Relaxed structures: P212121 BaGeO3(001) on P63/mmc MoTe2(0001)

4 cells of BaGeO3(001) on 10 of MoTe2(0001), with [100] along [5-4-10]; the film is strained by +5.0% and −0.9% in the plane and −1.0% along its normal. The learned potential PET-MAD placed the film on the substrate, for up to three pairs of terminations. DFT then relaxed up to 6 Å on each side of the interface, with the rest of the substrate held and the rest of the film rigid, and the same atoms of each slab alone.

The interface (24 Ba, 24 Ge, 40 Mo, 72 O and 80 Te atoms), relaxed in r2SCAN+rVV10:
240
Lattice="-1.7729 9.2123 0 -10.6375 -6.1415 0 0 0 60.48" pbc="T T F"
Te -8.87 -5.118 7.93
Te -10.642 -2.047 7.93
Te -7.097 -2.047 7.93
Te -3.551 -2.047 7.93
Te -8.87 1.024 7.93
Te -5.324 1.024 7.93
Te -1.778 1.024 7.93
Te -7.097 4.094 7.93
Te -3.551 4.094 7.93
Te -1.778 7.165 7.93
Mo -10.644 -4.094 9.72
Mo -7.099 -4.094 9.72
Mo -8.871 -1.023 9.72
Mo -5.326 -1.023 9.72
Mo -1.78 -1.023 9.72
Mo -10.644 2.048 9.72
Mo -7.099 2.048 9.72
Mo -3.553 2.048 9.72
Mo -5.326 5.119 9.72
Mo -1.78 5.119 9.72
Te -8.87 -5.118 11.514
Te -10.643 -2.047 11.514
Te -7.098 -2.047 11.514
Te -3.552 -2.047 11.514
Te -8.87 1.024 11.514
Te -5.325 1.024 11.514
Te -1.779 1.024 11.514
Te -7.098 4.094 11.514
Te -3.552 4.094 11.514
Te -1.779 7.165 11.514
Te -10.637 -4.094 14.992
Te -7.092 -4.094 14.992
Te -8.865 -1.024 14.992
Te -5.319 -1.024 14.992
Te -1.773 -1.024 14.992
Te -10.637 2.047 14.992
Te -7.092 2.047 14.992
Te -3.546 2.047 14.992
Te -5.319 5.118 14.992
Te -1.773 5.118 14.992
Mo -8.865 -5.118 16.787
Mo -10.637 -2.047 16.787
Mo -7.092 -2.047 16.787
Mo -3.546 -2.047 16.787
Mo -8.865 1.024 16.787
Mo -5.319 1.024 16.787
Mo -1.773 1.024 16.787
Mo -7.092 4.094 16.787
Mo -3.546 4.094 16.787
Mo -1.773 7.165 16.787
Te -10.637 -4.094 18.582
Te -7.092 -4.094 18.582
Te -8.865 -1.024 18.582
Te -5.319 -1.024 18.582
Te -1.773 -1.024 18.582
Te -10.637 2.047 18.582
Te -7.092 2.047 18.582
Te -3.546 2.047 18.582
Te -5.319 5.118 18.582
Te -1.773 5.118 18.582
Te -8.865 -5.118 22.111
Te -10.637 -2.047 22.111
Te -7.092 -2.047 22.111
Te -3.546 -2.047 22.111
Te -8.865 1.024 22.111
Te -5.319 1.024 22.111
Te -1.773 1.024 22.111
Te -7.092 4.094 22.111
Te -3.546 4.094 22.111
Te -1.773 7.165 22.111
Mo -10.637 -4.094 23.907
Mo -7.092 -4.094 23.907
Mo -8.865 -1.024 23.907
Mo -5.319 -1.024 23.907
Mo -1.773 -1.024 23.907
Mo -10.637 2.047 23.907
Mo -7.092 2.047 23.907
Mo -3.546 2.047 23.907
Mo -5.319 5.118 23.907
Mo -1.773 5.118 23.907
Te -8.865 -5.118 25.702
Te -10.637 -2.047 25.702
Te -7.092 -2.047 25.702
Te -3.546 -2.047 25.702
Te -8.865 1.024 25.702
Te -5.319 1.024 25.702
Te -1.773 1.024 25.702
Te -7.092 4.094 25.702
Te -3.546 4.094 25.702
Te -1.773 7.165 25.702
Te -10.642 -4.067 29.187
Te -7.094 -4.069 29.156
Te -8.862 -1.004 29.185
Te -5.316 -1.002 29.189
Te -1.76 -0.992 29.183
Te -10.638 2.055 29.188
Te -7.091 2.076 29.166
Te -3.531 2.071 29.178
Te -5.302 5.144 29.186
Te -1.768 5.142 29.195
Mo -8.851 -5.093 30.954
Mo -10.631 -2.021 30.984
Mo -7.102 -2.046 30.976
Mo -3.52 -2.012 30.974
Mo -8.846 1.045 30.976
Mo -1.775 1.046 30.989
Mo -5.315 1.071 30.961
Mo -7.107 4.128 30.954
Mo -3.532 4.101 30.983
Mo -1.785 7.188 30.993
Te -5.322 -0.993 32.718
Te -10.624 2.07 32.749
Te -5.319 5.146 32.741
Te -10.618 -4.08 32.765
Te -7.099 -4.086 32.779
Te -8.848 -0.998 32.776
Te -1.77 -0.99 32.802
Te -7.083 2.093 32.756
Te -3.546 2.063 32.792
Te -1.774 5.139 32.779
O -1.246 2.341 35.726
O -2.105 6.947 35.731
O -6.069 -3.017 35.76
O -6.92 1.506 35.831
Ba -10.702 -1.446 36.172
Ba -11.61 3.169 36.174
Ba -5.841 3.921 36.215
Ba -4.937 -0.661 36.268
O -8.99 -3.518 36.633
O -9.884 1.103 36.64
O -4.133 1.884 36.723
O -5.008 6.464 36.684
Ge -7.272 -3.549 36.848
Ge -3.287 6.425 36.847
Ge -8.174 1.032 36.887
Ge -2.41 1.833 36.866
O -7.858 -0.728 37.232
O -2.053 0.071 37.183
O -8.673 3.905 37.177
O -2.92 4.668 37.177
O -6.971 -2.953 38.543
O -2.061 2.442 38.546
O -2.964 7.043 38.531
O -7.894 1.664 38.571
Ge -7.173 -1.183 38.828
Ge -1.39 -0.396 38.79
Ge -8.054 3.447 38.805
Ge -2.266 4.218 38.791
O -10.386 -5.98 38.882
O -11.264 -1.363 38.882
O -5.537 -0.611 38.941
O -6.405 3.986 38.916
Ba -9.569 -3.569 39.581
Ba -10.467 1.046 39.579
Ba -4.677 1.811 39.595
Ba -5.561 6.401 39.591
O -8.32 -1.022 40.102
O -2.537 -0.224 40.065
O -9.207 3.638 40.071
O -3.418 4.392 40.063
O -10.76 -3.635 41.916
O -4.998 -2.868 41.916
O -11.647 0.971 41.916
O -5.885 1.739 41.916
Ba -7.247 -0.569 42.419
Ba -1.485 0.199 42.419
Ba -8.133 4.037 42.419
Ba -2.371 4.805 42.419
O -8.028 -3.094 43.047
O -8.915 1.512 43.047
O -3.153 2.28 43.047
O -4.039 6.886 43.047
Ge -9.754 -3.085 43.2
Ge -10.641 1.521 43.2
Ge -4.879 2.289 43.2
Ge -5.765 6.895 43.2
O -10.218 -1.362 43.502
O -4.457 -0.594 43.502
O -11.105 3.245 43.502
O -5.343 4.012 43.502
O -10.193 -3.743 44.82
O -11.08 0.864 44.82
O -5.318 1.631 44.82
O -6.204 6.237 44.82
Ge -9.956 -5.513 45.135
Ge -10.842 -0.907 45.135
Ge -5.08 -0.14 45.135
Ge -5.967 4.467 45.135
O -6.696 -0.722 45.301
O -0.934 0.046 45.301
O -7.582 3.884 45.301
O -1.82 4.652 45.301
Ba -7.527 -3.112 45.921
Ba -8.413 1.494 45.921
Ba -2.651 2.261 45.921
Ba -3.538 6.868 45.921
O -9.68 -1.013 46.402
O -3.918 -0.245 46.402
O -10.567 3.593 46.402
O -4.805 4.361 46.402
O -6.326 -3.013 48.237
O -7.213 1.593 48.237
O -1.451 2.361 48.237
O -2.337 6.967 48.237
Ba -10.735 -1.479 48.763
Ba -4.973 -0.711 48.763
Ba -11.622 3.127 48.763
Ba -5.86 3.895 48.763
Ge -7.303 -3.567 49.541
O -9.042 -3.541 49.454
Ge -8.189 1.04 49.541
O -9.929 1.065 49.454
O -4.167 1.832 49.454
Ge -2.427 1.807 49.541
O -5.053 6.439 49.454
Ge -3.314 6.413 49.541
O -7.686 -0.671 49.789
O -1.924 0.097 49.789
O -8.572 3.935 49.789
O -2.81 4.703 49.789
O -6.885 -2.908 51.159
O -7.771 1.698 51.159
O -2.009 2.466 51.159
O -2.896 7.072 51.159
Ge -7.183 -1.132 51.483
Ge -1.421 -0.364 51.483
Ge -8.07 3.475 51.483
Ge -2.308 4.242 51.483
O -10.433 -5.965 51.691
O -11.32 -1.359 51.691
O -5.558 -0.592 51.691
O -6.444 4.015 51.691
Ba -9.533 -3.572 52.177
Ba -10.419 1.034 52.177
Ba -4.657 1.801 52.177
Ba -5.544 6.408 52.177
O -8.515 -1.026 52.545
O -2.753 -0.258 52.545
O -9.402 3.58 52.545
O -3.64 4.348 52.545

The strained slab of P212121 BaGeO3(001) alone (24 Ba, 24 Ge and 72 O atoms), relaxed in r2SCAN+rVV10:
120
Lattice="-1.7729 9.2123 0 -10.6375 -6.1415 0 0 0 30.24" pbc="T T F"
O -6.062 -3.051 6.729
O -6.949 1.555 6.729
O -1.187 2.322 6.729
O -2.073 6.929 6.729
Ba -10.749 -1.428 7.13
Ba -4.987 -0.661 7.13
Ba -11.635 3.178 7.13
Ba -5.873 3.946 7.13
O -9 -3.502 7.591
O -9.886 1.104 7.591
O -4.125 1.872 7.591
O -5.011 6.478 7.591
Ge -7.285 -3.553 7.808
Ge -8.171 1.053 7.808
Ge -2.409 1.821 7.808
Ge -3.296 6.427 7.808
O -7.832 -0.71 8.141
O -2.07 0.057 8.141
O -8.718 3.896 8.141
O -2.956 4.664 8.141
O -6.992 -2.945 9.501
O -7.878 1.662 9.501
O -2.116 2.429 9.501
O -3.002 7.035 9.501
Ge -7.169 -1.167 9.749
Ge -1.407 -0.399 9.749
Ge -8.056 3.439 9.749
Ge -2.294 4.207 9.749
O -10.399 -5.987 9.824
O -11.286 -1.38 9.824
O -5.524 -0.613 9.824
O -6.41 3.993 9.824
Ba -9.572 -3.57 10.526
Ba -10.458 1.036 10.526
Ba -4.696 1.803 10.526
Ba -5.583 6.41 10.526
O -8.307 -0.987 11.03
O -2.545 -0.219 11.03
O -9.194 3.619 11.03
O -3.432 4.387 11.03
O -10.747 -3.643 12.869
O -4.985 -2.876 12.869
O -11.634 0.963 12.869
O -5.872 1.73 12.869
Ba -7.234 -0.577 13.371
Ba -1.472 0.19 13.371
Ba -8.12 4.029 13.371
Ba -2.358 4.797 13.371
O -8.015 -3.102 14
O -8.902 1.504 14
O -3.14 2.272 14
O -4.026 6.878 14
Ge -9.741 -3.093 14.153
Ge -10.628 1.513 14.153
Ge -4.866 2.281 14.153
Ge -5.752 6.887 14.153
O -10.205 -1.37 14.455
O -4.444 -0.602 14.455
O -11.092 3.237 14.455
O -5.33 4.004 14.455
O -10.18 -3.751 15.773
O -11.067 0.855 15.773
O -5.305 1.623 15.773
O -6.191 6.229 15.773
Ge -9.943 -5.521 16.087
Ge -10.829 -0.915 16.087
Ge -5.067 -0.148 16.087
Ge -5.954 4.459 16.087
O -6.683 -0.73 16.254
O -0.921 0.038 16.254
O -7.569 3.876 16.254
O -1.807 4.644 16.254
Ba -7.514 -3.12 16.874
Ba -8.4 1.486 16.874
Ba -2.638 2.253 16.874
Ba -3.525 6.86 16.874
O -9.667 -1.021 17.355
O -3.905 -0.253 17.355
O -10.554 3.585 17.355
O -4.792 4.353 17.355
O -6.313 -3.021 19.19
O -7.2 1.585 19.19
O -1.438 2.352 19.19
O -2.324 6.959 19.19
Ba -10.722 -1.487 19.716
Ba -4.96 -0.719 19.716
Ba -11.609 3.119 19.716
Ba -5.847 3.887 19.716
O -9.029 -3.55 20.406
O -9.916 1.057 20.406
O -4.154 1.824 20.406
O -5.04 6.43 20.406
Ge -7.29 -3.575 20.493
Ge -8.176 1.031 20.493
Ge -2.414 1.799 20.493
Ge -3.301 6.405 20.493
O -7.673 -0.679 20.742
O -1.911 0.089 20.742
O -8.559 3.927 20.742
O -2.797 4.695 20.742
O -6.872 -2.916 22.112
O -7.758 1.69 22.112
O -1.996 2.458 22.112
O -2.883 7.064 22.112
Ge -7.17 -1.14 22.436
Ge -1.408 -0.372 22.436
Ge -8.057 3.467 22.436
Ge -2.295 4.234 22.436
O -10.42 -5.973 22.644
O -11.307 -1.367 22.644
O -5.545 -0.6 22.644
O -6.431 4.007 22.644
Ba -9.52 -3.58 23.129
Ba -10.406 1.026 23.129
Ba -4.644 1.793 23.129
Ba -5.531 6.399 23.129
O -8.502 -1.034 23.497
O -2.74 -0.266 23.497
O -9.389 3.572 23.497
O -3.627 4.34 23.497
